Relaxed point defects in In6MoO12 (R-3)

Each is one defect in a periodic cell, named by the atoms that it adds and removes. Nearby atoms may have rearranged, and its site needn't be the most stable one. Unless it was free, the lattice is the bulk crystal's, which may come from another functional.

Pt in place of one In atom (In23Mo4O48Pt, charge +1), loosely relaxed in r2SCAN:
76
Lattice="-4.7544 -8.2349 0 4.7544 -8.2349 0 0 -5.49 11.9321" pbc="T T T"
Mo -4.747 -8.233 0.003
In 0.843 -13.068 0.24
In -2.197 -10.692 0.167
In 1.385 -9.209 0.172
O 1.971 -11.173 0.546
O -0.852 -9.169 0.535
O -1.143 -12.598 0.559
O -4.082 -9.7 1.044
O 0.898 -15.159 1.117
O 3.161 -8.046 1.088
O -0.9 -6.773 1.89
O 1.605 -5.67 1.933
O -0.674 -4.028 1.957
O -1.98 -10.8 2.437
O 1.137 -9.364 2.397
O 0.809 -12.776 2.493
In 2.183 -11.239 2.792
In -0.843 -8.907 2.779
In -1.415 -12.721 2.864
Mo -0.011 -5.495 2.959
In 1.324 -14.683 3.201
In -3.889 -10.29 3.158
In 2.505 -7.953 3.167
O 3.62 -9.85 3.528
O -2.745 -8.381 3.525
O -0.957 -14.611 3.673
O 0.647 -7.08 4.018
O 1.048 -4.232 4.017
O -1.554 -5.387 4.079
O -0.707 -9.697 4.84
O 1.644 -11.097 4.921
O -0.764 -12.511 5.14
O 1.038 -14.839 5.37
O -3.883 -10.079 5.387
O 2.876 -8.077 5.53
Pt -0.938 -14.508 5.717
In -2.545 -8.553 5.732
In 3.461 -10.057 5.764
Mo 0.059 -10.963 6.026
In 0.838 -7.536 6.138
In 2.505 -13.461 6.169
In -3.37 -11.981 6.155
O -2.769 -13.966 6.391
O 3.934 -11.971 6.514
O -1.188 -7.161 6.477
O -1.6 -10.807 7.028
O 0.897 -9.574 7.017
O 0.832 -12.263 7.126
O -0.687 -14.832 7.747
O 1.537 -16.547 7.828
O -0.927 -17.775 7.884
O 2.768 -13.582 8.405
O -3.591 -12.125 8.38
O 0.801 -7.253 8.38
In 3.897 -11.719 8.741
In -1.34 -7.264 8.745
In -2.479 -14.073 8.751
Mo 0.039 -16.511 8.931
In -2.173 -10.762 9.146
In 1.36 -9.172 9.14
In 0.874 -13.032 9.16
O -1.126 -12.627 9.526
O 2.013 -11.119 9.501
O -0.883 -9.171 9.494
O -1.656 -16.181 9.891
O 0.658 -17.87 10
O 0.857 -15.142 9.967
O 3.737 -15.002 10.908
O -3.195 -13.848 10.875
O 4.122 -12.217 10.885
O 0.881 -12.786 11.379
O -2.022 -10.826 11.382
O 1.128 -9.32 11.375
In -1.324 -12.757 11.721
In 2.236 -11.259 11.734
In -0.879 -8.919 11.727

Pt in place of one In atom (In23Mo4O48Pt, charge +3), loosely relaxed in r2SCAN:
76
Lattice="-4.7544 -8.2349 0 4.7544 -8.2349 0 0 -5.49 11.9321" pbc="T T T"
Mo 4.724 -8.198 0
In -2.218 -10.679 0.185
In 1.405 -9.212 0.176
In 0.905 -13.046 0.313
O -1.123 -12.621 0.546
O -0.831 -9.182 0.519
O 2.007 -11.16 0.572
O 0.606 -1.52 1.011
O 0.882 -15.155 1.115
O 3.198 -8.051 1.134
O -0.865 -6.765 1.875
O 1.674 -5.732 2.016
O -0.65 -4.008 1.959
O -2.034 -10.806 2.429
O 1.154 -9.348 2.408
O 0.84 -12.765 2.51
In -0.83 -8.855 2.725
In -1.382 -12.731 2.782
In 2.167 -11.191 2.825
Mo -0.031 -5.432 2.957
In -3.914 -10.215 3.143
In 1.338 -14.696 3.197
In 2.477 -7.837 3.166
O 3.576 -9.802 3.631
O -2.708 -8.378 3.561
O -0.858 -14.579 3.774
O 0.615 -7.168 4.048
O -1.581 -5.478 4.046
O 0.893 -4.295 4.104
O -0.701 -9.886 4.727
O -1.08 -12.45 4.981
O 1.662 -11.337 5.013
O 1.065 -14.857 5.417
O -3.843 -10.069 5.386
O 2.986 -7.825 5.546
In 3.477 -9.959 5.798
In -2.606 -8.489 5.778
Pt -0.796 -14.302 5.89
Mo 0.035 -10.9 5.966
In 2.541 -13.407 6.097
In 0.888 -7.403 6.132
In -3.368 -11.938 6.18
O -2.661 -13.851 6.544
O 3.945 -11.912 6.519
O -1.172 -7.176 6.472
O 0.413 -12.774 6.811
O 1.015 -9.606 6.869
O -1.449 -10.811 7.087
O -0.669 -14.886 7.714
O -0.938 -17.738 7.879
O 1.569 -16.662 7.899
O 2.721 -13.567 8.312
O 0.809 -7.269 8.337
O -3.584 -12.057 8.406
In 3.882 -11.731 8.722
In -1.358 -7.256 8.73
In -2.52 -14.073 8.827
Mo 0.067 -16.604 9.033
In 0.857 -13.064 9.109
In 1.359 -9.17 9.122
In -2.13 -10.763 9.191
O 1.947 -11.144 9.375
O -1.12 -12.664 9.513
O -0.846 -9.164 9.478
O -1.648 -16.166 9.868
O 0.846 -15.159 9.928
O 0.607 -17.93 10.095
O 4.049 -12.276 10.847
O 3.691 -14.991 10.881
O -3.191 -13.845 10.912
O 0.915 -12.807 11.348
O -1.984 -10.809 11.389
O 1.159 -9.342 11.352
In -1.291 -12.753 11.722
In 2.211 -11.247 11.727
In -0.839 -8.856 11.72

Pt in place of one In atom (In23Mo4O48Pt, charge -1), loosely relaxed in r2SCAN:
76
Lattice="-4.7544 -8.2349 0 4.7544 -8.2349 0 0 -5.49 11.9321" pbc="T T T"
Mo -4.735 -8.215 0.015
In 0.844 -13.055 0.198
In -2.191 -10.706 0.18
In 1.386 -9.195 0.19
O -1.134 -12.604 0.545
O 1.943 -11.171 0.544
O -0.849 -9.171 0.529
O -4.054 -9.68 1.028
O 0.881 -15.149 1.126
O 3.163 -8.05 1.1
O -0.879 -6.801 1.886
O -0.67 -4.043 1.879
O 1.678 -5.702 1.967
O -1.971 -10.8 2.409
O 1.135 -9.318 2.406
O 0.8 -12.781 2.465
In -1.408 -12.754 2.846
In 2.196 -11.259 2.765
In -0.86 -8.933 2.808
Mo -0.046 -5.501 2.996
In -3.874 -10.294 3.158
In 2.526 -7.92 3.194
In 1.284 -14.685 3.255
O 3.642 -9.912 3.462
O -2.773 -8.392 3.502
O -0.894 -14.596 3.794
O -1.65 -5.312 4.021
O 0.936 -4.158 3.981
O 0.597 -6.848 4.067
O -1.077 -11.964 4.875
O 1.56 -11.154 4.88
O -0.562 -9.291 4.956
O 2.449 -8.384 5.25
O 1.162 -14.904 5.446
O -3.872 -10.074 5.39
In 3.478 -10.046 5.727
In -2.481 -8.581 5.789
Pt -0.783 -14.646 5.886
Mo 0.039 -10.984 5.963
In -3.274 -12.024 6.097
In 2.526 -13.457 6.186
In 0.783 -7.64 6.153
O -2.701 -14.039 6.456
O 3.931 -11.955 6.483
O -1.17 -7.087 6.577
O 0.705 -12.369 7.038
O -1.666 -10.756 7.019
O 0.816 -9.667 7.122
O -0.646 -14.999 7.846
O -0.944 -17.776 7.869
O 1.582 -16.594 7.899
O 2.771 -13.528 8.434
O -3.605 -12.143 8.356
O 0.814 -7.282 8.444
In -2.526 -14.039 8.711
In 3.919 -11.638 8.736
In -1.352 -7.236 8.795
Mo 0.014 -16.467 8.929
In -2.22 -10.719 9.11
In 0.884 -13.002 9.163
In 1.335 -9.194 9.167
O -1.128 -12.642 9.486
O 2.011 -11.125 9.523
O -0.899 -9.163 9.538
O 0.63 -17.968 9.973
O -1.627 -16.245 9.973
O 0.927 -15.15 10.013
O -3.191 -13.817 10.862
O 4.092 -12.248 10.881
O -1.009 -6.784 10.938
O 0.862 -12.773 11.382
O -2.022 -10.845 11.37
O 1.128 -9.335 11.393
In -1.324 -12.763 11.716
In -0.888 -8.927 11.735
In 2.224 -11.264 11.777

Pt in place of one In atom (In23Mo4O48Pt, atomic moments summing to 0.9 μB), loosely relaxed in r2SCAN:
76
Lattice="-4.7544 -8.2349 0 4.7544 -8.2349 0 0 -5.49 11.9321" pbc="T T T"
Mo -4.736 -8.231 0.006
In 0.865 -13.071 0.244
In -2.19 -10.696 0.155
In 1.391 -9.19 0.191
O -1.125 -12.604 0.527
O 1.96 -11.16 0.549
O -0.84 -9.171 0.526
O -4.091 -9.695 1.029
O 0.889 -15.162 1.123
O 3.161 -8.034 1.09
O -0.872 -6.803 1.893
O 1.646 -5.659 1.924
O -0.678 -4.03 1.92
O -1.989 -10.793 2.384
O 1.145 -9.313 2.423
O 0.821 -12.785 2.47
In -1.409 -12.747 2.787
In 2.199 -11.239 2.778
In -0.86 -8.944 2.799
Mo -0.023 -5.51 2.984
In 1.293 -14.695 3.239
In -3.885 -10.304 3.165
In 2.545 -7.91 3.179
O 3.635 -9.861 3.502
O -2.77 -8.401 3.513
O -0.903 -14.572 3.773
O 0.687 -6.879 4.044
O -1.611 -5.383 4.045
O 0.954 -4.165 4
O -0.967 -11.932 4.773
O 1.64 -11.13 4.9
O -0.531 -9.284 4.957
O 1.114 -14.914 5.437
O -3.868 -10.078 5.412
O 2.691 -8.173 5.381
In 3.452 -10.055 5.746
In -2.487 -8.569 5.766
Pt -0.824 -14.657 5.874
Mo 0.026 -10.993 5.948
In -3.345 -12.02 6.123
In 0.789 -7.639 6.13
In 2.522 -13.463 6.166
O -2.701 -14.006 6.451
O 3.927 -11.964 6.511
O -1.176 -7.089 6.546
O 0.684 -12.418 6.986
O -1.599 -10.795 7.01
O 0.934 -9.663 7.051
O -0.901 -17.752 7.862
O 1.588 -16.605 7.886
O -0.622 -14.891 7.86
O 2.743 -13.559 8.415
O -3.597 -12.118 8.365
O 0.807 -7.278 8.406
In -2.497 -14.069 8.725
In 3.899 -11.709 8.738
In -1.342 -7.249 8.77
Mo 0.052 -16.538 8.966
In 0.845 -13.052 9.12
In -2.183 -10.743 9.124
In 1.34 -9.197 9.133
O -1.138 -12.624 9.505
O 2.001 -11.14 9.478
O -0.89 -9.171 9.517
O -1.637 -16.242 9.925
O 0.649 -17.935 10.021
O 0.886 -15.174 10
O 3.736 -15.008 10.917
O -3.186 -13.839 10.867
O 4.108 -12.237 10.873
O 0.873 -12.787 11.355
O -2.01 -10.834 11.382
O 1.134 -9.329 11.369
In -1.311 -12.758 11.719
In 2.229 -11.263 11.729
In -0.874 -8.921 11.742

Pt in place of one In atom (In23Mo4O48Pt, charge +2, atomic moments summing to 0.9 μB), loosely relaxed in r2SCAN:
76
Lattice="-4.7544 -8.2349 0 4.7544 -8.2349 0 0 -5.49 11.9321" pbc="T T T"
In -2.219 -10.686 0.173
In 1.402 -9.199 0.191
In 0.907 -13.035 0.308
O -1.124 -12.633 0.53
O -0.828 -9.19 0.515
O 2.008 -11.144 0.579
O 0.599 -1.539 0.994
O 0.869 -15.153 1.112
O 3.198 -8.047 1.133
O -0.87 -6.796 1.877
O -0.668 -4.038 1.948
O 1.656 -5.71 1.988
O -2.026 -10.802 2.411
O 1.157 -9.322 2.431
O 0.842 -12.758 2.499
In -0.846 -8.872 2.723
In -1.381 -12.735 2.768
In 2.176 -11.187 2.819
Mo -0.031 -5.46 2.963
In -3.907 -10.236 3.142
In 1.3 -14.702 3.212
In 2.511 -7.828 3.192
O -2.738 -8.392 3.528
O 3.599 -9.813 3.606
O -0.861 -14.532 3.789
O -1.612 -5.483 4.033
O 0.649 -7.09 4.058
O 0.852 -4.265 4.082
O -0.679 -9.681 4.804
O -1.189 -12.155 4.89
O 1.653 -11.256 4.989
O 1.09 -14.937 5.43
O -3.829 -10.093 5.402
O 2.969 -7.902 5.538
In 3.474 -9.988 5.794
In -2.56 -8.525 5.77
Pt -0.766 -14.44 5.944
Mo 0.013 -10.885 5.955
In 2.522 -13.434 6.086
In -3.34 -11.981 6.146
In 0.903 -7.442 6.151
O -2.636 -13.895 6.54
O 3.938 -11.946 6.502
O -1.148 -7.178 6.484
O 0.381 -12.781 6.69
O 1.044 -9.623 6.917
O -1.405 -10.773 7.139
O -0.914 -17.757 7.882
O 1.577 -16.658 7.901
O -0.619 -14.838 7.866
O 2.689 -13.578 8.304
O -3.586 -12.059 8.377
O 0.815 -7.266 8.37
In 3.871 -11.739 8.698
In -1.358 -7.258 8.73
In -2.51 -14.056 8.816
Mo 0.063 -16.595 9.031
In 0.807 -13.107 9.062
In 1.347 -9.192 9.116
In -2.166 -10.737 9.206
O 1.937 -11.171 9.371
O -1.133 -12.62 9.531
O -0.857 -9.155 9.502
O -1.642 -16.223 9.901
O 0.871 -15.191 9.977
O 0.631 -17.943 10.089
O 4.056 -12.29 10.825
O 3.706 -14.985 10.877
O -3.173 -13.842 10.917
O 0.907 -12.813 11.336
O -1.981 -10.802 11.41
O 1.156 -9.359 11.35
In -1.289 -12.75 11.726
In 2.207 -11.256 11.705
In -0.833 -8.851 11.735
Mo 4.726 -13.688 11.925
